Relaxed point defects in Ag2CdGeSeTe3 (P1)

Each is one defect in a periodic cell, named by the atoms that it adds and removes. Nearby atoms may have rearranged, and its site needn't be the most stable one. Unless it was free, the lattice is the bulk crystal's, which may come from another functional.

One interstitial Ge atom (Ag12Cd6Ge7Se6Te18, charge +1, atomic moments summing to 0.7 μB), relaxed in r2SCAN:
49
Lattice="-9.5243 -3.225 6.1122 -9.5436 3.1767 -6.1667 -0.032 -12.6519 0.0786" pbc="T T T"
Ag -9.691 -9.448 -6.002
Ag -9.749 -3.199 -5.943
Te -7.834 -7.997 -4.581
Se -11.272 1.744 -4.605
Te -7.842 -1.709 -4.54
Se -11.272 -4.679 -4.422
Ge -6.047 -3.455 -3.325
Ge -12.683 -9.541 -3.112
Ge -6.26 -9.466 -3.105
Ag -9.482 -6.275 -3.097
Ge -12.701 -3.28 -3.115
Ag -9.767 0.223 -3.089
Te -14.202 -11.106 -1.696
Te -11.2 -7.963 -1.671
Ge -8.023 -1.474 -1.722
Te -7.844 -10.941 -1.589
Te -14.261 -4.694 -1.566
Te -7.886 -4.54 -1.617
Te -11.255 -1.68 -1.609
Te -4.907 -1.639 -1.648
Te -4.969 -7.847 -1.518
Cd -15.786 -9.488 -0.055
Ag -12.821 -6.451 -0.046
Cd -15.872 -3.008 0.046
Ag -12.867 -12.682 0.1
Cd -9.566 -9.382 0.12
Cd -3.208 -9.333 0.089
Ag -6.649 -6.307 0.09
Cd -3.181 -3.094 0.062
Ag -6.521 -12.676 0.206
Cd -9.632 -3.143 0.305
Se -14.117 -8.129 1.485
Te -4.679 -4.976 1.528
Te -10.996 -11.303 1.588
Te -4.707 -11.185 1.624
Te -11.145 -5.014 1.647
Se -14.357 -1.48 1.61
Se -8.075 -7.825 1.687
Se -8.038 -1.503 1.721
Ag -6.379 -3.274 2.967
Ag -12.757 -3.134 3.036
Ag -12.628 -9.653 3.099
Ag -6.442 -9.477 3.095
Ge -9.478 -6.454 3.08
Ge -9.47 -12.729 3.16
Te -8.098 -4.791 4.538
Te -11.077 -14.186 4.608
Te -11.025 -7.921 4.581
Te -8.078 -11.101 4.655

Se in place of one Ag atom (Ag11Cd6Ge6Se7Te18, charge +1), relaxed in r2SCAN:
48
Lattice="-9.5243 -3.225 6.1122 -9.5436 3.1767 -6.1667 -0.032 -12.6519 0.0786" pbc="T T T"
Ag -9.638 -3.252 -5.916
Te -7.915 -8.041 -4.607
Te -7.946 -1.587 -4.536
Se -11.303 1.653 -4.547
Se -11.293 -4.627 -4.446
Ge -12.699 -9.569 -3.079
Ge -6.426 -9.59 -3.132
Ag -9.605 -6.337 -3.106
Ge -12.701 -3.213 -3.102
Ge -6.372 -3.121 -3.127
Ag -9.7 0.092 -3.092
Te -7.905 -4.645 -1.657
Te -4.969 -8.022 -1.629
Te -11.363 -7.885 -1.586
Te -14.249 -4.7 -1.613
Te -11.307 -1.595 -1.58
Te -4.921 -1.559 -1.617
Te -14.251 -10.972 -1.521
Te -7.935 -11.011 -1.535
Cd -9.49 -9.206 -0.028
Ag -6.5 -6.331 -0.016
Cd -15.905 -3.082 -0.028
Cd -9.507 -3.073 0.01
Cd -3.2 -3.112 -0.047
Ag -6.534 -12.699 0.15
Cd -3.173 -9.392 0.12
Ag -12.961 -12.716 0.158
Ag -0.265 -12.691 0.179
Cd -15.819 -9.314 0.17
Ag -13.013 -6.425 0.151
Te -11.043 -4.942 1.461
Te -4.687 -4.919 1.529
Te -10.867 -11.355 1.555
Te -4.706 -11.24 1.608
Se -7.986 -7.792 1.631
Se -14.451 -1.55 1.62
Se -7.997 -1.551 1.632
Se -14.447 -7.796 1.828
Ge -9.383 -6.32 2.919
Ag -12.718 -3.231 2.949
Ag -6.397 -9.507 3.049
Ag -6.281 -3.168 3.037
Ge -9.359 -12.864 3.171
Se -12.14 -9.997 3.335
Te -10.787 -7.863 4.529
Te -8.083 -4.725 4.511
Te -11.088 -14.232 4.553
Te -8.054 -11.13 4.605

Te in place of one Ag atom (Ag11Cd6Ge6Se6Te19, charge +3), loosely relaxed in r2SCAN:
48
Lattice="-9.5243 -3.225 6.1122 -9.5436 3.1767 -6.1667 -0.032 -12.6519 0.0786" pbc="T T T"
Te -9.594 3.115 -6.128
Te -7.855 -1.767 -4.59
Te -7.761 -7.909 -4.433
Se -11.256 -4.598 -4.449
Se -11.324 1.528 -4.347
Ag -9.632 -6.246 -3.052
Ge -12.682 -3.215 -3.091
Ge -6.282 -3.235 -3.094
Ag -9.503 -0.104 -3.075
Ge -6.271 -9.644 -2.965
Ge -12.696 -9.504 -3.012
Te -14.287 -4.689 -1.652
Te -4.886 -7.937 -1.57
Te -7.823 -4.724 -1.604
Te -11.308 -1.592 -1.596
Te -4.918 -1.591 -1.602
Te -14.225 -11.01 -1.548
Te -7.918 -11.028 -1.526
Te -11.303 -7.884 -1.547
Cd -15.795 -9.253 -0.063
Cd -9.504 -3.075 -0.063
Cd -3.232 -3.113 0.029
Cd -9.515 -9.328 0.072
Ag -6.519 -6.464 0.089
Ag -12.989 -6.364 0.081
Ag -0.209 -6.331 0.145
Ag -6.525 -0.082 0.057
Ag -12.894 -12.684 0.159
Cd -3.205 -9.354 0.222
Cd -15.76 -3.159 0.173
Te -11.044 -4.92 1.448
Te -4.705 -11.279 1.588
Te -11.017 -11.239 1.559
Te -4.726 -4.956 1.551
Se -8.037 -1.555 1.596
Se -14.388 -7.868 1.693
Se -8.064 -7.802 1.727
Se -14.334 -1.515 1.664
Ag -6.256 -3.06 2.895
Ge -9.375 -12.689 2.964
Ag -12.718 -9.532 3.026
Ag -6.402 -9.544 3.026
Ge -9.583 -6.434 2.961
Ag -12.719 -3.297 2.962
Te -11.096 -14.125 4.434
Te -7.886 -4.813 4.42
Te -11.045 -7.883 4.538
Te -8.132 -11.08 4.575

Te in place of one Ag atom (Ag11Cd6Ge6Se6Te19, charge +1), loosely relaxed in r2SCAN:
48
Lattice="-9.5243 -3.225 6.1122 -9.5436 3.1767 -6.1667 -0.032 -12.6519 0.0786" pbc="T T T"
Ag -9.676 -3.237 -5.964
Te -7.91 -8.03 -4.608
Te -7.965 -1.59 -4.563
Se -11.272 -4.647 -4.463
Se -11.293 1.681 -4.517
Ge -12.695 -9.551 -3.056
Ge -6.458 -9.615 -3.14
Ag -9.605 -6.343 -3.106
Ge -12.684 -3.246 -3.114
Ge -6.399 -3.09 -3.119
Ag -9.704 0.066 -3.094
Te -7.914 -4.638 -1.661
Te -5.043 -8.096 -1.552
Te -11.372 -7.856 -1.568
Te -14.254 -4.7 -1.614
Te -11.321 -1.617 -1.591
Te -4.945 -1.527 -1.614
Te -14.25 -10.952 -1.505
Te -7.972 -11.01 -1.536
Cd -9.484 -9.168 -0.022
Ag -6.534 -6.31 0.005
Cd -15.91 -3.077 -0.028
Cd -9.489 -3.049 0.013
Cd -3.231 -3.029 0.001
Cd -3.13 -9.439 0.125
Ag -12.974 -0.098 0.055
Ag -6.556 -12.669 0.159
Ag -0.272 -12.671 0.181
Cd -15.824 -9.29 0.175
Ag -13.026 -6.403 0.17
Te -10.739 -11.499 1.406
Te -11.026 -4.932 1.449
Te -4.655 -4.943 1.509
Te -4.7 -11.236 1.621
Se -14.454 -1.559 1.631
Se -7.912 -1.613 1.643
Se -7.997 -7.778 1.668
Se -14.469 -7.765 1.844
Ge -9.373 -6.276 2.946
Ag -12.716 -3.26 2.936
Ge -9.303 -12.909 3.141
Ag -6.401 -9.514 3.062
Ag -6.202 -3.211 3.052
Te -12.183 -10.048 3.269
Te -11.078 -14.243 4.511
Te -8.058 -4.684 4.524
Te -8.066 -11.137 4.598
Te -10.81 -7.748 4.579

Te in place of one Ag atom (Ag11Cd6Ge6Se6Te19, charge +2, atomic moments summing to 0.6 μB), loosely relaxed in r2SCAN:
48
Lattice="-9.5243 -3.225 6.1122 -9.5436 3.1767 -6.1667 -0.032 -12.6519 0.0786" pbc="T T T"
Te -7.869 -1.77 -4.577
Te -7.932 -8.068 -4.49
Se -11.222 -4.585 -4.405
Se -11.325 1.54 -4.245
Ag -9.566 -6.286 -3.072
Ge -12.667 -3.195 -3.066
Ge -6.267 -3.223 -3.089
Ge -12.691 -9.506 -2.962
Ge -6.308 -9.523 -3.003
Ag -9.454 -0.079 -3.013
Te -4.829 -7.923 -1.561
Te -14.277 -4.658 -1.616
Te -7.801 -4.723 -1.6
Te -11.282 -1.581 -1.558
Te -4.897 -1.6 -1.578
Te -14.245 -10.962 -1.467
Te -7.852 -10.996 -1.518
Te -11.303 -7.852 -1.535
Cd -9.535 -9.361 0.018
Cd -9.492 -3.095 -0.031
Ag -6.484 -6.466 0.086
Ag -0.186 -6.373 0.102
Ag -12.963 -6.337 0.111
Cd -3.193 -3.075 0.103
Ag -12.889 -12.677 0.182
Ag -6.519 -12.711 0.151
Cd -15.923 -9.396 0.164
Cd -3.158 -9.35 0.243
Cd -15.836 -3.116 0.155
Te -11.009 -4.931 1.489
Te -4.667 -11.273 1.608
Te -11.012 -11.205 1.576
Te -4.709 -4.95 1.568
Se -14.405 -1.476 1.639
Se -8.024 -1.518 1.592
Se -14.385 -7.853 1.695
Se -8.037 -7.882 1.658
Ge -9.475 -6.474 2.932
Ag -12.806 -3.289 2.899
Ag -6.196 -2.977 2.891
Ge -9.352 -12.648 2.986
Ag -6.344 -9.527 3.031
Ag -12.684 -9.468 3.059
Te -11.166 -14.056 4.319
Te -7.879 -4.818 4.321
Te -8.041 -11.094 4.595
Te -10.996 -7.838 4.559
Te -10.061 -3.662 5.657

Te in place of one Ge atom (Ag12Cd6Ge5Se6Te19, charge +1, atomic moments summing to 0.7 μB), relaxed in r2SCAN:
48
Lattice="-9.5243 -3.225 6.1122 -9.5436 3.1767 -6.1667 -0.032 -12.6519 0.0786" pbc="T T T"
Ag -9.696 -9.484 -6
Te -7.844 -8.041 -4.556
Te -8.025 -1.57 -4.64
Se -11.209 -4.637 -4.458
Se -11.207 1.731 -4.52
Ge -12.664 -9.56 -3.076
Ge -6.308 -9.548 -3.061
Ag -9.556 -6.347 -3.114
Ge -12.643 -3.24 -3.126
Te -6.194 -3.249 -3.133
Ag -9.649 0.098 -3.089
Te -14.223 -11.109 -1.687
Te -7.877 -11.001 -1.559
Te -11.248 -7.95 -1.596
Te -14.225 -4.704 -1.634
Te -11.295 -1.596 -1.61
Te -4.952 -7.914 -1.543
Te -8.013 -4.731 -1.466
Te -4.858 -1.357 -1.365
Cd -15.823 -9.518 -0.04
Ag -12.847 -6.389 0.033
Cd -15.875 -3.061 -0.029
Ag -12.937 -12.71 0.144
Cd -9.522 -9.409 0.075
Cd -3.128 -9.323 0.07
Ag -6.595 -6.431 0.142
Ag -0.203 -6.347 0.072
Cd -9.587 -2.973 0.132
Cd -3.129 -3.033 0.101
Ag -6.611 -12.562 0.315
Te -10.993 -11.322 1.548
Se -14.156 -8.116 1.478
Te -4.644 -4.979 1.495
Te -4.64 -11.179 1.613
Te -11.071 -4.916 1.559
Se -14.408 -1.538 1.617
Se -8.101 -7.864 1.723
Se -8.018 -1.51 1.698
Ag -6.355 -3.296 2.941
Ag -12.657 -9.694 3.048
Ge -9.502 -6.426 3.042
Ag -12.734 -3.156 3.022
Ge -9.466 -12.751 3.105
Ag -6.401 -9.515 3.065
Te -11.101 -7.882 4.509
Te -8.1 -4.787 4.506
Te -11.037 -14.205 4.583
Te -8.068 -11.134 4.603

Ag in place of one Se atom (Ag13Cd6Ge6Se5Te18, charge +1), relaxed in r2SCAN:
48
Lattice="-9.5243 -3.225 6.1122 -9.5436 3.1767 -6.1667 -0.032 -12.6519 0.0786" pbc="T T T"
Ag -9.674 -9.407 -5.993
Ag -9.731 -3.049 -5.975
Te -7.81 -7.927 -4.452
Se -11.251 -4.576 -4.462
Te -7.813 -1.768 -4.501
Se -11.178 1.742 -4.541
Ag -5.831 -5.949 -3.511
Ge -6.199 -3.44 -3.187
Ag -9.579 0.005 -3.183
Ge -12.674 -9.542 -3.139
Ge -12.696 -3.176 -3.145
Ge -6.3 -9.613 -3.048
Ag -9.662 -6.196 -2.989
Te -14.157 -11.11 -1.652
Te -14.279 -4.65 -1.679
Te -7.872 -11.062 -1.574
Te -11.187 -8.066 -1.599
Te -5.012 -1.675 -1.587
Te -11.274 -1.587 -1.645
Te -4.986 -7.922 -1.508
Te -8.004 -4.528 -1.513
Ag -12.36 -6.003 -0.377
Cd -15.932 -9.57 -0.247
Cd -3.139 -2.937 0.02
Cd -9.415 -9.427 0.127
Ag -6.607 -6.234 0.096
Cd -15.921 -3.152 0.069
Ag -12.872 -0.131 0.064
Ag -6.527 -0.09 0.097
Cd -3.106 -9.37 0.166
Cd -9.625 -2.984 0.175
Te -10.978 -11.328 1.523
Te -4.641 -4.873 1.468
Te -4.719 -11.213 1.593
Se -14.403 -1.547 1.613
Se -8.044 -7.783 1.694
Te -11.108 -4.86 1.69
Se -8.029 -1.508 1.71
Ge -9.482 -6.414 3.049
Ag -6.372 -3.268 2.995
Ge -9.476 -12.76 3.111
Ag -6.443 -9.517 3.053
Ag -12.88 -3.183 3.14
Ag -12.485 -9.857 3.272
Te -11.079 -7.866 4.518
Te -11.082 -14.206 4.585
Te -8.151 -11.069 4.62
Te -8.072 -4.809 4.576

Ag in place of one Se atom (Ag13Cd6Ge6Se5Te18, charge -1), relaxed in r2SCAN:
48
Lattice="-9.5243 -3.225 6.1122 -9.5436 3.1767 -6.1667 -0.032 -12.6519 0.0786" pbc="T T T"
Ag -9.632 -9.229 -5.842
Te -7.938 -1.766 -4.573
Se -11.211 1.726 -4.613
Se -11.279 -4.651 -4.492
Ag -9.358 -6.399 -3.355
Ge -6.361 -9.497 -3.158
Ag -9.625 0.004 -3.183
Ge -12.685 -9.601 -3.147
Ge -12.707 -3.266 -3.137
Ge -6.214 -3.305 -3.087
Te -11.125 -7.958 -1.824
Te -14.338 -10.955 -1.65
Te -7.922 -10.972 -1.65
Te -14.293 -4.682 -1.584
Te -8.008 -4.684 -1.589
Te -11.329 -1.619 -1.641
Te -5.019 -7.923 -1.521
Te -5.099 -1.467 -1.439
Ag -12.894 -6.611 -0.203
Ag -13.028 -0.072 -0.078
Cd -9.533 -9.36 0.029
Ag -0.227 -6.391 0.006
Cd -9.676 -3.164 0.048
Cd -3.215 -9.404 0.098
Ag -6.673 -6.33 0.147
Cd -16.015 -3.101 0.071
Cd -3.289 -2.958 0.054
Ag -6.707 -12.576 0.3
Cd -14.661 -8.793 0.274
Te -16.985 -11.052 1.268
Te -10.92 -11.439 1.408
Te -11.282 -5.036 1.549
Te -4.716 -4.923 1.536
Se -8.119 -1.609 1.648
Se -14.433 -1.54 1.6
Te -4.746 -11.175 1.68
Se -8.131 -7.867 1.751
Ag -13.374 -7.487 2.354
Ge -9.594 -6.433 3.017
Ag -6.448 -3.269 3.008
Ge -9.444 -12.796 3.133
Ag -12.555 -10.074 3.079
Ag -12.883 -3.213 3.088
Ag -6.545 -9.585 3.253
Te -11.274 -7.919 4.421
Te -11.111 -14.239 4.554
Te -8.237 -4.793 4.565
Te -8.041 -11.346 4.788

Ag in place of one Se atom (Ag13Cd6Ge6Se5Te18, charge -3), relaxed in r2SCAN:
48
Lattice="-9.5243 -3.225 6.1122 -9.5436 3.1767 -6.1667 -0.032 -12.6519 0.0786" pbc="T T T"
Ag -9.579 -3.173 -5.905
Ag -9.705 -9.227 -5.83
Se -11.373 1.746 -4.644
Se -11.339 -4.657 -4.543
Te -8.134 -1.402 -4.354
Ag -9.457 -6.504 -3.495
Ge -6.51 -3.396 -3.426
Ge -12.847 -9.605 -3.13
Ge -6.373 -9.549 -3.15
Ge -12.735 -3.297 -3.126
Ag -9.857 0.322 -3
Te -11.152 -8.019 -1.866
Te -8.057 -4.857 -1.697
Te -4.978 -1.785 -1.696
Te -14.482 -10.856 -1.552
Te -4.95 -7.938 -1.622
Te -14.281 -4.761 -1.55
Te -11.38 -1.641 -1.609
Te -7.871 -10.97 -1.517
Te -17.153 -8.026 -0.812
Ag -12.693 -6.558 -0.148
Cd -9.578 -3.195 -0.08
Ag -13.111 -0.057 -0.145
Cd -3.218 -9.48 0.026
Cd -3.196 -3.192 -0.01
Ag -6.531 -0.21 0.035
Cd -9.659 -9.439 0.092
Ag -6.631 -6.446 0.076
Cd -15.992 -3.142 0.083
Cd -14.707 -8.514 0.622
Te -16.989 -11.142 1.244
Te -11.107 -11.424 1.374
Se -8.088 -1.725 1.503
Te -4.858 -11.202 1.6
Te -11.12 -5.003 1.619
Te -4.774 -4.956 1.559
Se -14.417 -1.572 1.611
Se -8.101 -7.941 1.744
Ag -13.214 -7.046 2.528
Ag -12.939 -9.761 2.595
Ag -6.445 -3.219 3.007
Ge -9.193 -12.594 3.085
Ge -9.499 -6.497 3.08
Ag -12.806 -3.144 3.143
Ag -6.582 -9.668 3.293
Te -11.088 -8.113 4.434
Te -11.011 -14.164 4.513
Te -8.192 -4.793 4.596

Ag in place of one Te atom (Ag13Cd6Ge6Se6Te17, charge +1), relaxed in r2SCAN:
48
Lattice="-9.5243 -3.225 6.1122 -9.5436 3.1767 -6.1667 -0.032 -12.6519 0.0786" pbc="T T T"
Ag -9.484 -3.468 -5.802
Te -7.903 -8.048 -4.571
Te -7.803 -1.651 -4.626
Se -11.234 1.726 -4.468
Se -11.306 -4.617 -4.426
Ag -9.59 -0.026 -3.154
Ge -6.304 -9.539 -3.108
Ag -9.611 -6.323 -3.104
Ge -6.337 -3.199 -3.087
Ge -12.678 -9.51 -3.018
Ge -12.639 -3.172 -3.022
Te -4.844 -1.584 -1.67
Te -7.841 -11.054 -1.642
Te -14.323 -10.969 -1.586
Te -4.913 -7.948 -1.566
Te -14.201 -4.678 -1.595
Te -7.927 -4.642 -1.63
Te -11.287 -7.902 -1.517
Te -11.236 -1.556 -1.524
Cd -9.32 -9.289 -0.054
Ag -6.51 -6.306 -0.041
Cd -15.817 -2.978 -0.032
Ag -6.455 -0.071 0.031
Ag -0.122 -0.094 0.032
Ag -12.903 -12.566 0.141
Cd -15.9 -9.355 0.129
Cd -3.167 -9.393 0.106
Ag -12.815 -6.274 0.141
Cd -9.541 -3.117 0.141
Cd -3.538 -2.799 0.445
Te -4.683 -11.237 1.607
Te -10.922 -11.118 1.567
Se -7.944 -7.746 1.575
Te -4.719 -4.969 1.61
Se -14.335 -1.477 1.6
Se -8.019 -1.487 1.638
Se -14.398 -7.774 1.654
Te -10.941 -5.013 1.656
Ag -12.972 -9.704 2.767
Ag -6.315 -9.368 2.93
Ag -12.643 -3.175 2.922
Ge -9.469 -12.773 3.064
Ag -6.449 -3.256 3.072
Ge -9.58 -6.785 3.158
Ag -10.233 -9.203 3.668
Te -8.057 -11.038 4.471
Te -8.167 -4.954 4.507
Te -11.027 -14.203 4.579

Ag in place of one Te atom (Ag13Cd6Ge6Se6Te17, charge -1), relaxed in r2SCAN:
48
Lattice="-9.5243 -3.225 6.1122 -9.5436 3.1767 -6.1667 -0.032 -12.6519 0.0786" pbc="T T T"
Ag -9.985 -2.889 -5.797
Se -11.378 1.603 -4.668
Te -7.89 -8.061 -4.568
Te -7.85 -1.622 -4.574
Se -11.314 -4.604 -4.298
Ag -9.736 0.068 -3.207
Ge -12.679 -9.621 -3.114
Ge -6.342 -9.57 -3.058
Ag -9.558 -6.377 -3.014
Ge -12.769 -3.16 -3.021
Ge -6.268 -3.108 -3.037
Te -7.852 -11.149 -1.612
Te -14.338 -10.972 -1.56
Te -11.297 -8.005 -1.553
Te -14.305 -4.664 -1.564
Te -7.905 -4.595 -1.618
Te -4.993 -7.999 -1.456
Te -11.313 -1.535 -1.524
Te -4.579 -1.962 -1.415
Cd -2.376 -4.026 -0.148
Ag -6.18 -0.119 -0.112
Cd -9.318 -9.338 -0.025
Cd -15.91 -2.929 0.005
Cd -15.958 -9.295 0.065
Ag -12.783 -6.273 0.069
Ag -6.382 -6.102 0.083
Cd -9.495 -2.981 0.107
Ag -0.174 -0.134 0.064
Ag -12.89 -12.511 0.238
Cd -3.133 -9.391 0.2
Se -7.887 -7.722 1.483
Se -14.433 -7.732 1.599
Te -10.951 -4.883 1.552
Te -4.6 -4.726 1.617
Se -8.047 -1.268 1.622
Te -4.73 -11.193 1.7
Te -11.007 -10.942 1.717
Se -14.346 -1.497 1.661
Ag -13.221 -9.653 2.86
Ge -9.554 -6.695 2.996
Ag -6.509 -3.106 2.993
Ge -9.516 -12.627 3.144
Ag -6.522 -9.42 3.059
Ag -12.773 -3.318 3.075
Ag -10.74 -8.796 3.911
Te -8.148 -4.868 4.427
Te -11.054 -14.191 4.58
Te -8.271 -10.905 4.713

Ag in place of one Te atom (Ag13Cd6Ge6Se6Te17, charge -3), relaxed in r2SCAN:
48
Lattice="-9.5243 -3.225 6.1122 -9.5436 3.1767 -6.1667 -0.032 -12.6519 0.0786" pbc="T T T"
Ag -9.909 -2.846 -5.89
Te -7.873 -8.137 -4.614
Se -11.39 1.496 -4.603
Te -7.928 -1.509 -4.489
Se -11.261 -4.574 -4.381
Ag -9.572 -6.376 -3.192
Ge -12.703 -9.63 -3.131
Ge -6.281 -3.077 -3.113
Ge -6.335 -9.58 -3.035
Ge -12.71 -3.183 -3.018
Ag -9.759 0.126 -2.995
Te -7.851 -4.692 -1.767
Te -11.27 -7.969 -1.661
Te -14.285 -4.685 -1.58
Te -7.826 -11.103 -1.497
Te -14.317 -10.99 -1.544
Te -4.932 -8.035 -1.459
Te -4.521 -2.009 -1.518
Te -11.291 -1.599 -1.41
Cd -2.35 -3.994 -0.167
Ag -6.125 -0.214 -0.132
Cd -16.043 -9.301 -0.027
Cd -9.443 -9.319 0.04
Ag -12.718 -6.285 0.04
Ag -6.36 -6.136 0.026
Cd -15.882 -2.968 0.036
Cd -9.326 -3.1 0.054
Ag -0.205 -0.261 0.117
Cd -3.079 -9.473 0.217
Ag -12.872 -12.486 0.298
Se -14.518 -7.671 1.463
Se -7.877 -7.716 1.465
Te -10.9 -4.896 1.542
Se -7.698 -1.629 1.455
Te -4.554 -4.796 1.593
Te -4.768 -11.193 1.698
Se -14.326 -1.519 1.694
Te -11.199 -10.692 1.779
Ge -9.465 -12.734 2.864
Ag -13.419 -9.487 2.88
Ge -9.511 -6.702 3.019
Ag -6.344 -3.238 2.998
Ag -6.569 -9.432 3.087
Ag -12.63 -3.282 3.158
Ag -10.854 -8.747 3.867
Te -8.09 -4.878 4.446
Te -10.977 -14.223 4.68
Te -8.305 -10.938 4.675

Cd in place of one Se atom (Ag12Cd7Ge6Se5Te18, charge +2), relaxed in r2SCAN:
48
Lattice="-9.5243 -3.225 6.1122 -9.5436 3.1767 -6.1667 -0.032 -12.6519 0.0786" pbc="T T T"
Ag -9.683 -9.451 -6.011
Ag -9.707 -3.131 -6.006
Se -11.212 1.731 -4.552
Te -7.861 -7.967 -4.542
Se -11.256 -4.617 -4.454
Te -7.895 -1.678 -4.5
Ge -12.691 -9.57 -3.119
Ge -6.308 -9.524 -3.088
Ag -9.585 -6.271 -3.083
Ge -12.686 -3.228 -3.121
Ag -9.647 0.073 -3.148
Ge -6.319 -3.131 -3.015
Te -14.197 -11.142 -1.667
Te -7.856 -11.038 -1.615
Te -11.192 -8.048 -1.602
Te -14.28 -4.702 -1.633
Te -7.929 -4.608 -1.581
Te -11.253 -1.62 -1.632
Te -4.98 -7.87 -1.544
Te -4.969 -1.501 -1.486
Ag -12.588 -6.255 -0.18
Cd -15.844 -9.558 -0.113
Cd -15.913 -3.11 0.044
Ag -12.88 -0.144 0.028
Cd -9.441 -9.458 0.095
Cd -3.151 -9.325 0.076
Ag -6.623 -6.31 0.093
Cd -9.594 -3.052 0.123
Cd -3.187 -3.009 0.082
Ag -6.586 -12.597 0.26
Te -10.993 -11.351 1.492
Te -4.682 -4.936 1.512
Te -4.68 -11.177 1.615
Cd -14.054 -7.968 1.637
Te -11.124 -4.911 1.647
Se -14.414 -1.525 1.605
Se -8.072 -7.829 1.68
Se -8.043 -1.514 1.664
Ge -9.499 -6.456 3.042
Ag -6.413 -3.268 2.958
Ge -9.479 -12.769 3.103
Ag -6.449 -9.519 3.062
Ag -12.823 -3.155 3.085
Ag -12.494 -9.856 3.21
Te -11.117 -7.9 4.521
Te -8.107 -4.827 4.54
Te -11.066 -14.21 4.58
Te -8.097 -11.119 4.624

Cd in place of one Se atom (Ag12Cd7Ge6Se5Te18, charge +1, atomic moments summing to 0.7 μB), relaxed in r2SCAN:
48
Lattice="-9.5243 -3.225 6.1122 -9.5436 3.1767 -6.1667 -0.032 -12.6519 0.0786" pbc="T T T"
Ag -9.681 -9.444 -5.996
Ag -9.718 -3.126 -6.016
Te -7.841 -7.965 -4.551
Se -11.22 1.73 -4.558
Se -11.254 -4.624 -4.46
Te -7.908 -1.677 -4.505
Ge -12.693 -9.563 -3.13
Ge -6.311 -9.521 -3.083
Ag -9.567 -6.252 -3.09
Ge -12.676 -3.229 -3.119
Ge -6.258 -3.165 -3.062
Ag -9.646 0.071 -3.15
Te -14.203 -11.162 -1.722
Te -7.865 -11.018 -1.606
Te -11.169 -8.044 -1.641
Te -14.271 -4.677 -1.609
Te -7.916 -4.606 -1.579
Te -11.258 -1.625 -1.626
Te -4.981 -7.868 -1.54
Te -4.997 -1.489 -1.465
Ag -12.571 -6.265 -0.194
Cd -15.768 -9.556 -0.097
Ag -12.885 -0.12 0.022
Cd -9.45 -9.439 0.1
Cd -3.166 -9.333 0.084
Ag -6.637 -6.315 0.112
Cd -15.936 -3.103 0.066
Cd -9.592 -3.095 0.102
Cd -3.205 -2.988 0.063
Ag -6.613 -12.595 0.277
Te -10.974 -11.357 1.503
Te -4.664 -4.951 1.497
Te -4.696 -11.162 1.636
Cd -14.021 -7.996 1.58
Se -14.416 -1.512 1.606
Se -8.078 -7.83 1.705
Te -11.146 -4.909 1.665
Se -8.06 -1.534 1.663
Ag -6.426 -3.298 2.927
Ge -9.512 -6.447 3.047
Ge -9.465 -12.778 3.113
Ag -6.452 -9.507 3.107
Ag -12.851 -3.14 3.111
Ag -12.503 -9.849 3.196
Te -11.127 -7.893 4.52
Te -8.115 -4.819 4.54
Te -11.068 -14.206 4.588
Te -8.088 -11.146 4.65

Cd in place of one Te atom (Ag12Cd7Ge6Se6Te17, charge +2), relaxed in r2SCAN:
48
Lattice="-9.5243 -3.225 6.1122 -9.5436 3.1767 -6.1667 -0.032 -12.6519 0.0786" pbc="T T T"
Ag -9.467 -3.535 -5.784
Te -7.905 -8.054 -4.571
Te -7.809 -1.679 -4.624
Se -11.244 1.716 -4.462
Se -11.333 -4.61 -4.431
Ag -9.583 -0.026 -3.166
Ge -6.31 -9.549 -3.11
Ag -9.615 -6.301 -3.142
Ge -6.325 -3.21 -3.079
Ge -12.682 -9.51 -3.023
Ge -12.656 -3.156 -3.019
Te -4.844 -1.584 -1.671
Te -7.837 -11.068 -1.645
Te -14.319 -10.976 -1.585
Te -4.917 -7.967 -1.557
Te -14.195 -4.68 -1.589
Te -7.927 -4.656 -1.639
Te -11.285 -7.881 -1.549
Te -11.232 -1.549 -1.53
Cd -9.329 -9.277 -0.114
Ag -6.503 -6.313 -0.057
Cd -15.808 -3.013 -0.008
Ag -6.461 -0.086 0.029
Ag -12.902 -12.582 0.136
Cd -3.186 -9.416 0.121
Ag -12.809 -6.287 0.129
Cd -9.516 -3.098 0.115
Ag -0.156 -0.077 0.066
Cd -15.857 -9.386 0.164
Cd -3.562 -2.789 0.456
Te -4.7 -11.254 1.607
Te -10.914 -11.108 1.554
Se -7.924 -7.776 1.564
Te -10.958 -4.987 1.645
Te -4.736 -4.969 1.604
Se -14.337 -1.479 1.595
Se -8.021 -1.483 1.65
Se -14.37 -7.779 1.662
Ag -12.998 -9.756 2.748
Ag -12.665 -3.156 2.942
Ag -6.298 -9.385 2.953
Ge -9.484 -12.788 3.073
Ge -9.47 -6.645 3.064
Ag -6.439 -3.254 3.068
Cd -10.3 -9.079 3.769
Te -8.039 -11.058 4.472
Te -11.04 -14.205 4.589
Te -8.154 -4.92 4.552
